Relaxed point defects in Mg3P2 (Ia-3)

Each is one defect in a periodic cell, named by the atoms that it adds and removes. Nearby atoms may have rearranged, and its site needn't be the most stable one. Unless it was free, the lattice is the bulk crystal's, which may come from another functional.

Li in place of one Mg atom (LiMg47P32, charge +1), relaxed in r2SCAN:
80
Lattice="0 0 -12.0114 0 12.0114 0 12.0114 0 0" pbc="T T T"
P 6.046 6.014 -11.992
P 5.999 12.009 -12.008
P 3.022 9.302 -11.936
Mg 4.33 1.572 -10.816
Mg 7.66 4.456 -10.762
Mg 1.662 7.53 -10.754
Mg 10.419 10.473 -10.831
Mg 7.583 1.207 -10.414
Mg 10.806 1.631 -10.409
Mg 1.261 4.29 -10.43
Mg 4.435 4.77 -10.401
Mg 10.464 7.259 -10.377
Mg 7.268 7.675 -10.443
Mg 4.771 10.401 -10.411
Mg 1.589 10.816 -10.359
P 6.04 3.011 -9.358
P 0.023 9.023 -9.377
P 2.699 5.934 -8.976
P 8.718 6.016 -9.02
P 9.276 11.978 -9.042
P 3.264 0.107 -8.918
P 0.015 2.976 -8.655
P 5.977 9.008 -8.705
Mg 5.105 1.394 -7.796
Mg 10.419 4.736 -7.672
Mg 7.262 4.358 -7.57
Mg 4.426 7.214 -7.645
Mg 1.247 7.689 -7.607
Mg 10.695 10.253 -7.616
Mg 7.536 10.756 -7.628
Mg 1.514 1.289 -7.374
Mg 10.378 1.472 -7.221
Mg 1.499 4.517 -7.154
Mg 7.592 7.538 -7.235
Mg 4.313 10.424 -7.226
P 11.892 6.159 -6.1
P 11.962 11.794 -6.103
P 9.01 3.255 -6.017
P 5.959 5.937 -6.011
P 3.012 8.66 -6.02
P 8.917 9.283 -5.991
P 5.914 0.021 -5.947
P 2.324 2.966 -5.24
Mg 7.589 1.583 -4.758
Mg 1.617 10.335 -4.795
Mg 10.324 7.597 -4.734
Mg 4.293 4.521 -4.629
Mg 10.838 4.392 -4.548
Mg 7.557 4.724 -4.387
Mg 1.531 7.206 -4.384
Mg 4.787 7.667 -4.439
Mg 7.222 10.382 -4.429
Mg 10.43 10.735 -4.396
Li 1.02 0.998 -4.35
Mg 4.264 1.317 -4.301
P 0.803 3.188 -3.475
P 5.961 3.009 -3.288
P 11.988 8.987 -3.277
P 8.7 0.013 -3.024
P 9.325 5.937 -3.01
P 2.765 11.812 -3.032
P 3.347 6.159 -2.929
P 6.065 8.992 -2.701
Mg 1.656 4.839 -1.676
Mg 7.203 1.636 -1.579
Mg 7.6 7.237 -1.643
Mg 10.802 7.639 -1.56
Mg 1.282 10.342 -1.555
Mg 4.471 10.712 -1.624
Mg 10.368 1.054 -1.544
Mg 1.791 1.584 -1.514
Mg 4.783 4.428 -1.548
Mg 4.437 7.622 -1.181
Mg 7.653 10.441 -1.244
Mg 10.171 4.638 -1.059
P 0.09 0.104 -0.044
P 9.051 2.697 -0.042
P 3.003 3.299 -0.045
P 0.014 5.94 -0.017
P 9.038 8.714 -0.016

Li in place of one Mg atom (LiMg95P64, charge -1), relaxed in r2SCAN:
160
Lattice="-12.0114 -12.0114 0 -12.0114 0 -12.0114 0 -12.0114 -12.0114" pbc="T T T"
Mg -13.651 -13.57 -22.772
Mg -16.766 -16.379 -22.465
Mg -19.574 -19.26 -22.391
P -15.298 -18.013 -21.021
P -14.736 -12.009 -21.028
P -18.016 -15.014 -20.736
P -12.005 -9.011 -20.736
Mg -19.576 -16.769 -19.654
Mg -16.449 -13.263 -19.655
Mg -19.27 -22.349 -19.572
Mg -16.772 -19.647 -19.579
Mg -13.244 -13.642 -19.574
Mg -10.443 -10.756 -19.569
Mg -22.371 -19.591 -19.255
Mg -16.381 -16.455 -19.263
Mg -13.623 -10.468 -19.251
P -18.022 -24.016 -18.019
P -15.017 -20.733 -18.015
P -18.011 -18.008 -18.017
P -12.011 -18.01 -18.017
P -21.02 -15.295 -18.023
P -15.022 -14.734 -18.021
P -12.025 -12.039 -18.041
P -8.981 -9.278 -18.034
Mg -16.405 -22.457 -16.77
Mg -19.662 -19.583 -16.788
Mg -13.643 -16.441 -16.761
Mg -10.377 -13.511 -16.769
Mg -16.374 -10.45 -16.773
Mg -13.263 -19.643 -16.457
Mg -19.269 -16.384 -16.457
Mg -16.761 -13.645 -16.458
Li -10.767 -10.394 -16.461
Mg -13.226 -7.676 -16.462
Mg -16.464 -19.265 -16.375
Mg -22.466 -16.773 -16.39
Mg -10.451 -16.741 -16.383
Mg -13.555 -13.235 -16.402
Mg -7.635 -10.744 -16.393
P -18.023 -21.017 -15.301
P -12.014 -15.007 -15.293
P -20.738 -18.012 -15.019
P -14.731 -18.014 -15.012
P -15.299 -12.009 -15.017
P -9.265 -12.04 -15.002
P -3.288 -12.005 -15.02
P -14.723 -6.01 -15.019
P -12.011 -21.015 -14.731
P -18.02 -15.009 -14.733
P -5.992 -15.024 -14.736
P -12.016 -8.998 -14.724
Mg -7.561 -13.261 -13.656
Mg -13.55 -10.741 -13.672
Mg -10.471 -7.269 -13.667
Mg -13.576 -22.768 -13.647
Mg -10.451 -19.258 -13.647
Mg -16.458 -16.763 -13.646
Mg -13.256 -16.37 -13.571
Mg -22.776 -13.645 -13.57
Mg -10.729 -13.63 -13.587
Mg -19.579 -13.257 -13.643
Mg -16.761 -10.373 -13.576
Mg -4.766 -10.372 -13.575
Mg -7.266 -7.639 -13.581
Mg -13.261 -4.381 -13.575
Mg -10.375 -10.441 -13.354
Mg -13.648 -19.571 -13.259
Mg -19.66 -16.454 -13.265
Mg -7.633 -16.452 -13.264
Mg -16.381 -13.564 -13.264
Mg -4.368 -13.572 -13.267
Mg -13.615 -7.589 -13.277
P -12.015 -24.019 -12.014
P -9.007 -20.732 -12.018
P -18.02 -18.012 -12.016
P -12.013 -18.015 -12.01
P -15.018 -15.293 -12.009
P -21.02 -14.723 -12.008
P -9 -14.741 -11.999
P -18.02 -12.007 -12.014
P -12.002 -12.006 -12.021
P -5.997 -12.015 -12.007
P -15.016 -9.293 -12.015
P -3.004 -9.287 -12.016
P -9.012 -8.729 -12.023
P -12.007 -5.995 -12.01
P -15.013 -3.285 -12.013
Mg -10.371 -16.456 -10.763
Mg -13.634 -13.561 -10.781
Mg -7.647 -10.453 -10.777
Mg -19.653 -10.446 -10.754
Mg -16.374 -7.565 -10.77
Mg -4.376 -7.562 -10.765
Mg -10.381 -4.441 -10.768
Mg -16.773 -16.378 -10.452
Mg -7.251 -13.649 -10.453
Mg -13.253 -10.378 -10.468
Mg -10.761 -7.639 -10.467
Mg -10.763 -19.653 -10.445
Mg -13.573 -16.76 -10.376
Mg -19.274 -13.631 -10.443
Mg -10.449 -13.255 -10.392
Mg -16.45 -10.755 -10.387
Mg -4.446 -10.762 -10.378
Mg -1.251 -10.373 -10.442
Mg -7.575 -7.257 -10.391
Mg -13.569 -4.758 -10.383
Mg -10.456 -1.238 -10.364
P -12.01 -15.009 -9.298
P -18.006 -9.001 -9.305
P -6.01 -9.004 -9.296
P -12.014 -3.006 -9.305
P -9.291 -18.013 -9.013
P -20.742 -11.999 -9.004
P -14.729 -12.012 -9.016
P -8.724 -12.012 -9.009
P -9.292 -6 -9.013
P -3.288 -6.002 -9.011
P -12.013 -9.002 -8.731
P -6.007 -2.998 -8.726
Mg -10.764 -16.385 -7.572
Mg -13.264 -13.645 -7.575
Mg -16.464 -13.248 -7.641
Mg -10.452 -10.758 -7.647
Mg -7.254 -10.376 -7.572
Mg -4.755 -7.64 -7.569
Mg -1.555 -7.264 -7.647
Mg -13.574 -7.248 -7.639
Mg -7.572 -4.746 -7.64
Mg -10.763 -4.357 -7.568
Mg -7.638 -13.571 -7.257
Mg -13.651 -10.447 -7.264
Mg -10.378 -7.558 -7.261
Mg -4.373 -4.44 -7.259
Mg -7.645 -1.542 -7.254
P -12.014 -18.011 -6.017
P -15.016 -14.727 -6.012
P -12.013 -12.007 -6.01
P -6.005 -12.009 -6.01
P -9.008 -9.287 -6.007
P -3.005 -8.726 -6.014
P -6.005 -6.001 -6.011
P -9.011 -3.273 -6.009
Mg -10.379 -13.573 -4.758
Mg -7.637 -7.558 -4.761
Mg -1.639 -4.453 -4.761
Mg -7.257 -4.36 -4.453
Mg -4.766 -1.625 -4.453
Mg -13.576 -13.26 -4.375
Mg -7.562 -10.758 -4.373
Mg -10.763 -10.373 -4.448
Mg -4.431 -7.252 -4.379
P -12.013 -15.013 -3.287
P -6.003 -9.002 -3.293
P -9.293 -12.007 -3.005
P -8.725 -6 -3.008
Mg -7.251 -7.635 -1.565
Mg -4.435 -4.763 -1.644
Mg -10.378 -10.448 -1.247
P -6.001 -6.003 -0.004
